Relaxed structures from a DFT study of C2H4 adsorbed on bare Pt(111)

They can include metastable forms and reference structures, such as a clean host or a free molecule. Learned potentials proposed many of the starting structures, and made any amorphous part.

A slab (C2H4Pt64), relaxed in r2SCAN+rVV10 with the first 32 atoms held:
70
Lattice="11.1024 0 0 -5.5512 9.615 0 0 0 28" pbc="T T F"
Pt 0 1.603 5
Pt 2.776 1.603 5
Pt 5.551 1.603 5
Pt 8.327 1.603 5
Pt -1.388 4.006 5
Pt 1.388 4.006 5
Pt 4.163 4.006 5
Pt 6.939 4.006 5
Pt -2.776 6.41 5
Pt 0 6.41 5
Pt 2.776 6.41 5
Pt 5.551 6.41 5
Pt -4.163 8.814 5
Pt -1.388 8.814 5
Pt 1.388 8.814 5
Pt 4.163 8.814 5
Pt 1.388 0.801 7.266
Pt 4.163 0.801 7.266
Pt 6.939 0.801 7.266
Pt 9.715 0.801 7.266
Pt 0 3.205 7.266
Pt 2.776 3.205 7.266
Pt 5.551 3.205 7.266
Pt 8.327 3.205 7.266
Pt -1.388 5.609 7.266
Pt 1.388 5.609 7.266
Pt 4.163 5.609 7.266
Pt 6.939 5.609 7.266
Pt -2.776 8.012 7.266
Pt 0 8.012 7.266
Pt 2.776 8.012 7.266
Pt 5.551 8.012 7.266
Pt 1.39 2.389 9.502
Pt 4.16 2.404 9.501
Pt 6.942 2.404 9.501
Pt 9.713 2.389 9.502
Pt -2.769 4.809 9.504
Pt 0 4.805 9.495
Pt 2.769 4.809 9.504
Pt 5.551 4.808 9.507
Pt -4.162 7.212 9.508
Pt -1.386 7.226 9.535
Pt 1.386 7.226 9.535
Pt 4.162 7.212 9.508
Pt 0 9.608 9.533
Pt 5.551 9.607 9.505
Pt -2.744 9.598 9.55
Pt 2.744 9.598 9.55
Pt 0 1.589 11.789
Pt 2.77 1.601 11.787
Pt 5.551 1.631 11.761
Pt 8.333 1.601 11.787
Pt -1.389 3.99 11.785
Pt 1.39 3.99 11.785
Pt 4.162 4.008 11.785
Pt 6.941 4.008 11.784
Pt -2.777 6.399 11.786
Pt 0 6.36 11.763
Pt 2.778 6.399 11.786
Pt 5.551 6.412 11.788
Pt -4.157 8.808 11.792
Pt 4.158 8.808 11.792
Pt -1.366 8.812 11.957
Pt 1.367 8.812 11.957
C -0.742 8.795 13.955
C 0.743 8.8 13.955
H 4.355 0.081 14.369
H 6.743 0.089 14.366
H -1.19 7.885 14.355
H 1.196 7.894 14.358

A slab (C2H4Pt64), relaxed in rev-vdW-DF2 with the first 32 atoms held:
70
Lattice="11.1835 0 0 -5.5917 9.6852 0 0 0 28.2044" pbc="T T F"
Pt 0 1.615 5.037
Pt 2.796 1.615 5.037
Pt 5.591 1.615 5.037
Pt 8.388 1.615 5.037
Pt -1.398 4.035 5.037
Pt 1.398 4.035 5.037
Pt 4.193 4.035 5.037
Pt 6.99 4.035 5.037
Pt -2.796 6.457 5.037
Pt 0 6.457 5.037
Pt 2.796 6.457 5.037
Pt 5.592 6.457 5.037
Pt -4.193 8.878 5.037
Pt -1.398 8.878 5.037
Pt 1.398 8.878 5.037
Pt 4.193 8.878 5.037
Pt 1.398 0.807 7.319
Pt 4.193 0.807 7.319
Pt 6.99 0.807 7.319
Pt 9.786 0.807 7.319
Pt 0 3.228 7.319
Pt 2.796 3.228 7.319
Pt 5.592 3.228 7.319
Pt 8.388 3.228 7.319
Pt -1.398 5.65 7.319
Pt 1.398 5.65 7.319
Pt 4.193 5.65 7.319
Pt 6.99 5.65 7.319
Pt -2.796 8.07 7.319
Pt 0 8.07 7.319
Pt 2.796 8.07 7.319
Pt 5.592 8.07 7.319
Pt 5.587 0 9.57
Pt 8.391 0 9.57
Pt -1.392 2.423 9.573
Pt 1.398 2.418 9.564
Pt 4.188 2.423 9.573
Pt 6.99 2.423 9.576
Pt -2.794 4.844 9.577
Pt 5.59 4.844 9.577
Pt 0.001 4.857 9.601
Pt 2.793 4.857 9.602
Pt -1.369 7.248 9.618
Pt 4.164 7.248 9.618
Pt 1.397 7.258 9.599
Pt 6.989 7.257 9.576
Pt -2.795 9.672 9.572
Pt 5.59 9.672 9.572
Pt 1.397 3.986 11.844
Pt 1.397 8.91 11.842
Pt -0.002 1.6 11.869
Pt 2.797 1.6 11.869
Pt 5.589 1.617 11.869
Pt 8.389 1.617 11.869
Pt -1.402 4.025 11.868
Pt 4.196 4.026 11.868
Pt 6.989 4.038 11.872
Pt -2.791 6.452 11.876
Pt 5.585 6.452 11.876
Pt -4.194 8.866 11.873
Pt -1.405 8.879 11.871
Pt 4.199 8.879 11.871
Pt 0.022 6.457 12.03
Pt 2.773 6.456 12.03
C 0.653 6.447 14.043
C 2.14 6.447 14.043
H 0.198 5.534 14.447
H 2.596 5.533 14.446
H 0.199 7.358 14.454
H 2.596 7.357 14.454

A slab (C2H4Pt64), relaxed in vdW-DF2 with the first 32 atoms held:
70
Lattice="11.6431 0 0 -5.8215 10.0832 0 0 0 29.3636" pbc="T T F"
Pt 0 1.681 5.243
Pt 2.911 1.681 5.243
Pt 5.821 1.681 5.243
Pt 8.732 1.681 5.243
Pt -1.456 4.201 5.243
Pt 1.456 4.201 5.243
Pt 4.366 4.201 5.243
Pt 7.277 4.201 5.243
Pt -2.911 6.722 5.243
Pt 0 6.722 5.243
Pt 2.911 6.722 5.243
Pt 5.821 6.722 5.243
Pt -4.366 9.243 5.243
Pt -1.456 9.243 5.243
Pt 1.456 9.243 5.243
Pt 4.366 9.243 5.243
Pt 1.456 0.84 7.62
Pt 4.366 0.84 7.62
Pt 7.277 0.84 7.62
Pt 10.188 0.84 7.62
Pt 0 3.361 7.62
Pt 2.911 3.361 7.62
Pt 5.821 3.361 7.62
Pt 8.732 3.361 7.62
Pt -1.456 5.882 7.62
Pt 1.456 5.882 7.62
Pt 4.366 5.882 7.62
Pt 7.277 5.882 7.62
Pt -2.911 8.402 7.62
Pt 0 8.402 7.62
Pt 2.911 8.402 7.62
Pt 5.821 8.402 7.62
Pt 1.456 2.517 9.948
Pt -1.446 2.525 9.962
Pt 4.356 2.525 9.962
Pt 7.277 2.522 9.966
Pt -2.907 5.045 9.968
Pt 5.817 5.045 9.968
Pt 0.003 5.065 10.005
Pt 2.906 5.065 10.006
Pt -1.409 7.537 10.029
Pt 4.319 7.537 10.029
Pt 7.276 7.549 9.967
Pt 1.454 7.551 10.001
Pt -2.909 10.058 9.962
Pt -0.006 10.081 9.957
Pt 2.916 10.081 9.957
Pt 5.819 10.058 9.962
Pt 1.454 4.12 12.328
Pt 1.454 9.287 12.323
Pt -0.004 1.652 12.363
Pt 2.913 1.652 12.363
Pt 5.817 1.684 12.36
Pt 8.735 1.684 12.36
Pt -1.459 4.184 12.363
Pt 4.368 4.186 12.363
Pt 7.276 4.209 12.364
Pt -2.895 6.712 12.375
Pt 5.804 6.712 12.375
Pt -4.367 9.216 12.37
Pt -1.466 9.239 12.37
Pt 4.375 9.239 12.37
Pt 0.035 6.722 12.607
Pt 2.874 6.72 12.607
C 0.71 6.705 14.666
C 2.198 6.705 14.666
H 0.255 5.796 15.055
H 2.653 5.795 15.053
H 0.255 7.608 15.067
H 2.655 7.607 15.067

A slab (C2H4Pt64), relaxed in RPBE with the first 32 atoms held:
70
Lattice="11.2922 0 0 -5.6461 9.7794 0 0 0 28.4788" pbc="T T F"
Pt 0 1.63 5.085
Pt 2.824 1.63 5.085
Pt 5.646 1.63 5.085
Pt 8.469 1.63 5.085
Pt -1.412 4.074 5.085
Pt 1.412 4.074 5.085
Pt 4.234 4.074 5.085
Pt 7.058 4.074 5.085
Pt -2.824 6.52 5.085
Pt 0 6.52 5.085
Pt 2.823 6.52 5.085
Pt 5.646 6.52 5.085
Pt -4.234 8.965 5.085
Pt -1.412 8.965 5.085
Pt 1.412 8.965 5.085
Pt 4.234 8.965 5.085
Pt 1.412 0.815 7.39
Pt 4.234 0.815 7.39
Pt 7.058 0.815 7.39
Pt 9.881 0.815 7.39
Pt 0 3.26 7.39
Pt 2.823 3.26 7.39
Pt 5.646 3.26 7.39
Pt 8.469 3.26 7.39
Pt -1.412 5.705 7.39
Pt 1.412 5.705 7.39
Pt 4.234 5.705 7.39
Pt 7.058 5.705 7.39
Pt -2.824 8.149 7.39
Pt 0 8.149 7.39
Pt 2.823 8.149 7.39
Pt 5.646 8.149 7.39
Pt -1.405 2.448 9.662
Pt 1.412 2.443 9.652
Pt 4.227 2.448 9.662
Pt 7.058 2.446 9.665
Pt -2.821 4.892 9.666
Pt 0.002 4.91 9.697
Pt 2.819 4.91 9.698
Pt 5.643 4.892 9.666
Pt -1.375 7.316 9.715
Pt 1.411 7.325 9.699
Pt 4.198 7.316 9.715
Pt 7.057 7.326 9.665
Pt -2.821 9.763 9.661
Pt -0.004 9.778 9.658
Pt 2.826 9.778 9.658
Pt 5.644 9.763 9.661
Pt -0.003 1.613 11.979
Pt 2.824 1.613 11.979
Pt 5.643 1.634 11.978
Pt 8.47 1.634 11.978
Pt 1.411 4.018 11.953
Pt -1.416 4.063 11.979
Pt 4.237 4.064 11.979
Pt 7.057 4.079 11.982
Pt -2.815 6.514 11.988
Pt 5.636 6.514 11.988
Pt -4.235 8.949 11.985
Pt -1.42 8.964 11.982
Pt 1.411 9 11.95
Pt 4.241 8.964 11.982
Pt 0.029 6.519 12.195
Pt 2.793 6.518 12.195
C 0.662 6.507 14.22
C 2.158 6.507 14.22
H 0.209 5.596 14.627
H 2.612 5.595 14.626
H 0.209 7.414 14.635
H 2.613 7.413 14.635
